Relaxed structures: AgNbO3/SrHf0.25Sn0.75O3 on GdScO3(001)

Each layer is strained to the substrate's lattice, and an alloy is one ordered cell. In a superlattice, the layers' middles were held while the interfaces relaxed.

Bulk SrHf0.25Sn0.75O3, strained in its (001) plane, started from a⁻a⁻c⁺ tilts (SrHf0.25Sn0.75O3), relaxed in r2SCAN:
{"group": "P-1", "cell": {"a": 5.601, "b": 5.601, "c": 8.274, "alpha": 90.01, "beta": 90.15, "gamma": 90.0}, "sites": [["Hf", "1a", 0, 0, 0], ["O", "2i", 0.0089, 0.9487, 0.7492], ["O", "2i", 0.2048, 0.2981, 0.9728], ["O", "2i", 0.2056, 0.2947, 0.5299], ["O", "2i", 0.2943, 0.7946, 0.4707], ["O", "2i", 0.2977, 0.7949, 0.0272], ["O", "2i", 0.4895, 0.4444, 0.2511], ["Sn", "1b", 0, 0, 0.5], ["Sn", "1e", 0.5, 0.5, 0], ["Sn", "1h", 0.5, 0.5, 0.5], ["Sr", "2i", 0.0255, 0.503, 0.2511], ["Sr", "2i", 0.4755, 0.0048, 0.7485]]}

Bulk SrHf0.25Sn0.75O3, strained in its (001) plane, started from a⁻a⁻c⁻ tilts (SrHf0.25Sn0.75O3), relaxed in r2SCAN:
{"group": "P-1", "cell": {"a": 5.601, "b": 5.601, "c": 8.322, "alpha": 90.0, "beta": 90.0, "gamma": 90.0}, "sites": [["Hf", "1a", 0, 0, 0], ["O", "2i", 0, 0.0002, 0.7491], ["O", "2i", 0.1937, 0.3064, 0.4999], ["O", "2i", 0.1946, 0.6918, 0.9999], ["O", "2i", 0.3064, 0.8063, 0.5001], ["O", "2i", 0.3082, 0.1946, 0.0001], ["O", "2i", 0.5, 0.4999, 0.7491], ["Sn", "1b", 0, 0, 0.5], ["Sn", "1e", 0.5, 0.5, 0], ["Sn", "1h", 0.5, 0.5, 0.5], ["Sr", "2i", 0, 0.5001, 0.2512], ["Sr", "2i", 0.5, 0.9998, 0.2512]]}

A superlattice of the two layers (11 Ag, 3 Hf, 11 Nb, 72 O, 10 Sn and 13 Sr atoms), relaxed in r2SCAN:
120
Lattice="5.601 0 0 0 5.601 0 0 0.3627 48.5414" pbc="T T T"
Nb 0.022 5.554 0.011
O 3.993 1.08 0.074
O 4.449 3.942 0.052
Ag 0.008 2.756 1.898
Ag 2.788 5.547 1.908
O 0.328 5.607 1.933
O 2.44 2.828 1.983
O 4.41 1.631 3.649
O 4.014 4.434 3.661
Nb 2.833 2.64 3.884
Nb 5.573 5.449 3.926
O 1.61 1.233 4.147
O 1.195 4.049 4.149
O 5.253 0.112 5.858
Ag 5.598 2.823 5.87
O 3.14 2.908 5.859
Ag 2.793 5.623 5.873
O 1.271 1.659 7.568
O 1.53 4.459 7.568
Nb 0 0.132 7.817
Nb 2.801 2.932 7.817
O 4.071 1.406 8.066
O 4.33 4.206 8.066
O 0.358 0.165 9.771
Ag 2.805 0.165 9.771
O 2.442 2.965 9.771
Ag 5.597 2.965 9.771
O 4.33 1.725 11.476
O 4.071 4.525 11.476
Nb 0 0.198 11.725
Nb 2.801 2.998 11.725
O 1.53 1.471 11.974
O 1.271 4.272 11.974
Ag 2.796 0.231 13.679
O 5.243 0.231 13.679
Ag 0.004 3.031 13.679
O 3.159 3.031 13.679
O 1.209 1.855 15.409
O 1.595 4.651 15.372
Nb 2.783 2.876 15.632
Nb 0.029 5.674 15.624
O 4.001 1.466 15.88
O 4.412 4.263 15.856
Ag 2.762 0.238 17.548
O 0.318 0.3 17.58
Ag 5.587 3.079 17.601
O 2.509 3.184 17.576
O 4.391 1.977 19.371
O 3.963 4.823 19.395
Nb 5.45 0.405 19.519
Nb 2.634 3.165 19.572
O 1.616 1.569 19.708
O 1.226 4.408 19.79
O 5.392 0.364 21.467
O 3.065 3.194 21.482
Sr 2.751 0.374 21.599
Ag 5.544 3.226 21.668
O 1.115 2.062 23.405
O 1.683 4.864 23.545
Hf 5.568 0.379 23.59
Sn 2.788 3.171 23.592
O 3.854 1.469 23.683
O 4.421 4.321 23.799
Sr 2.772 0.353 25.677
O 0.121 0.453 25.666
O 2.632 3.102 25.677
Sr 0.005 3.155 25.678
Sn 0.003 0.365 27.739
O 4.501 2.069 27.713
Sn 2.787 3.154 27.74
O 3.902 4.856 27.652
O 1.715 1.44 27.842
O 1.079 4.25 27.769
Sr 2.824 0.334 29.812
O 5.548 0.349 29.813
O 2.843 3.201 29.812
Sr 5.592 3.152 29.806
Hf 0 0.363 31.898
O 3.875 1.453 31.899
O 1.09 2.089 31.898
Sn 2.801 3.163 31.898
O 4.511 4.238 31.899
O 1.726 4.873 31.898
O 0.001 0.363 33.986
Sr 2.8 0.363 33.988
Sr 0.001 3.163 33.989
O 2.8 3.163 33.986
Sn 0 0.363 36.059
O 1.716 1.447 36.059
O 4.516 2.079 36.058
Sn 2.801 3.163 36.059
O 1.085 4.248 36.06
O 3.885 4.879 36.058
Sr 2.801 0.363 38.13
O 5.6 0.363 38.132
O 2.801 3.163 38.132
Sr 5.6 3.163 38.129
Hf 0.006 0.365 40.224
O 1.084 2.093 40.199
Sn 2.794 3.166 40.223
O 4.502 4.245 40.25
O 1.73 4.878 40.196
O 3.881 1.461 40.254
O 0.091 0.337 42.316
Sr 2.783 0.38 42.315
Sr 0.02 3.185 42.312
O 2.695 3.154 42.317
O 4.515 2.064 44.277
O 3.889 4.866 44.298
Sn 5.591 0.356 44.394
Sn 2.811 3.154 44.389
O 1.693 1.459 44.482
O 1.11 4.263 44.497
Sr 2.815 0.348 46.454
O 3.019 3.105 46.457
Sr 5.59 3.15 46.454
O 5.393 5.941 46.479
O 1.203 1.844 48.23
O 1.524 4.688 48.201
Sn 2.79 3.114 48.526
